Relaxed crystal structures

HgZnGeS4 (I-4), relaxed in HSE06+D3:
{"group": "I-4", "cell": {"a": 5.386, "c": 10.296}, "sites": [["Hg", "2a", 0, 0, 0], ["Ge", "2b", 0, 0, 0.5], ["Zn", "2c", 0, 0.5, 0.25], ["S", "8g", 0.2898, 0.2616, 0.1362]]}

HgGa2S4 (I-4), relaxed in HSE06+D3:
{"group": "I-4", "cell": {"a": 5.479, "c": 10.165}, "sites": [["Hg", "2a", 0, 0, 0], ["Ga", "2b", 0, 0, 0.5], ["Ga", "2c", 0, 0.5, 0.25], ["S", "8g", 0.2739, 0.2662, 0.1386]]}

HgZnGeS4 (I-4), relaxed in HSE06+D3:
{"group": "I-4", "cell": {"a": 5.604, "c": 9.903}, "sites": [["Hg", "2a", 0, 0, 0], ["Zn", "2b", 0, 0, 0.5], ["Ge", "2c", 0, 0.5, 0.25], ["S", "8g", 0.2579, 0.2723, 0.1407]]}

HgGaBS4 (I-4), relaxed in HSE06+D3:
{"group": "I-4", "cell": {"a": 5.248, "c": 9.453}, "sites": [["Hg", "2a", 0, 0, 0], ["B", "2b", 0, 0, 0.5], ["Ga", "2c", 0, 0.5, 0.25], ["S", "8g", 0.3095, 0.2879, 0.1274]]}

HgInAlS4 (I-4), relaxed in HSE06+D3:
{"group": "I-4", "cell": {"a": 5.444, "c": 10.779}, "sites": [["Hg", "2a", 0, 0, 0], ["Al", "2b", 0, 0, 0.5], ["In", "2c", 0, 0.5, 0.25], ["S", "8g", 0.2933, 0.2524, 0.1302]]}

HgInAlS4 (I-4), relaxed in r2SCAN:
{"group": "I-4", "cell": {"a": 5.565, "c": 10.946}, "sites": [["Hg", "2a", 0, 0, 0], ["Al", "2b", 0, 0, 0.5], ["In", "2c", 0, 0.5, 0.25], ["S", "8g", 0.2877, 0.26, 0.1275]]}

Hg2InGaAl2S8 (P-4), relaxed in HSE06+D3:
{"group": "P-4", "cell": {"a": 5.453, "c": 10.492}, "sites": [["In", "1a", 0, 0, 0], ["Ga", "1d", 0.5, 0.5, 0.5], ["Hg", "2g", 0, 0.5, 0.7417], ["Al", "2g", 0, 0.5, 0.2576], ["S", "4h", 0.2908, 0.7549, 0.8755], ["S", "4h", 0.7772, 0.2672, 0.3914]]}

HgInGaS4 (I-4), relaxed in HSE06+D3:
{"group": "I-4", "cell": {"a": 5.646, "c": 10.339}, "sites": [["Hg", "2a", 0, 0, 0], ["In", "2b", 0, 0, 0.5], ["Ga", "2c", 0, 0.5, 0.25], ["S", "8g", 0.2553, 0.2565, 0.1439]]}

Hg2SiS4 (I-42m), relaxed in HSE06+D3:
{"group": "I-42m", "cell": {"a": 6.347, "c": 8.087}, "sites": [["Si", "2a", 0, 0, 0], ["Hg", "4c", 0, 0.5, 0], ["S", "8i", 0.1989, 0.1989, 0.145]]}

Hg2InGa2AlS8 (C2), relaxed in r2SCAN:
{"group": "C2", "cell": {"a": 8.012, "b": 10.387, "c": 8.018, "beta": 90.01}, "sites": [["Hg", "2a", 0, -0.0039, 0], ["Hg", "2b", 0, 0.5, 0.5], ["In", "2b", 0, -0.0037, 0.5], ["Al", "2a", 0, 0.5014, 0], ["Ga", "4c", 0.7572, 0.2485, 0.2436], ["S", "4c", 0.9961, 0.141, 0.7438], ["S", "4c", 0.2438, 0.8515, 0.4948], ["S", "4c", 0.0134, 0.6325, 0.2269], ["S", "4c", 0.2264, 0.3692, 0.9942]]}

Hg2InGa2AlS8 (C2), relaxed in HSE06+D3:
{"group": "C2", "cell": {"a": 7.839, "b": 10.295, "c": 7.846, "beta": 90}, "sites": [["Hg", "2a", 0, 0.9961, 0], ["Hg", "2b", 0, 0.5002, 0.5], ["In", "2b", 0, 0.9968, 0.5], ["Al", "2a", 0, 0.5009, 0], ["Ga", "4c", 0.7571, 0.2484, 0.2436], ["S", "4c", 0.9899, 0.1431, 0.7445], ["S", "4c", 0.2443, 0.8498, 0.5005], ["S", "4c", 0.0071, 0.6344, 0.2279], ["S", "4c", 0.2275, 0.3666, 1.0009]]}

Hg2InGa2AlS8 (C2/m), relaxed in HSE06+D3:
{"group": "I2/m", "cell": {"a": 7.397, "b": 7.315, "c": 10.369, "beta": 88.88}, "sites": [["Hg", "4i", 0.2568, 0, 0.1279], ["In", "2c", 0.5, 0.5, 0], ["Al", "2b", 0, 0.5, 0], ["Ga", "4f", 0.25, 0.25, 0.75], ["S", "4i", 0.9662, 0, 0.2546], ["S", "4i", 0.5255, 0, 0.266], ["S", "8j", 0.2355, 0.2729, 0.9847]]}

Hg2InGa2AlS8 (P2), relaxed in HSE06+D3:
{"group": "P2", "cell": {"a": 5.464, "b": 10.478, "c": 5.461, "beta": 89.97}, "sites": [["Hg", "1a", 0, 0, 0], ["Al", "1d", 0.5, 0.0003, 0.5], ["In", "1b", 0, 0.2579, 0.5], ["Hg", "1d", 0.5, 0.5156, 0.5], ["Ga", "1a", 0, 0.5161, 0], ["Ga", "1c", 0.5, 0.7581, 0], ["S", "2e", 0.2906, 0.1332, 0.255], ["S", "2e", 0.7517, 0.3808, 0.2096], ["S", "2e", 0.7761, 0.6511, 0.7636], ["S", "2e", 0.2674, 0.8668, 0.7234]]}

Hg2InGa2AlS8 (P-4), relaxed in HSE06+D3:
{"group": "P-4", "cell": {"a": 5.475, "c": 10.433}, "sites": [["In", "1a", 0, 0, 0], ["Al", "1d", 0.5, 0.5, 0.5], ["Hg", "2g", 0, 0.5, 0.7413], ["Ga", "2g", 0, 0.5, 0.2592], ["S", "4h", 0.2897, 0.7523, 0.8764], ["S", "4h", 0.7729, 0.2671, 0.3943]]}
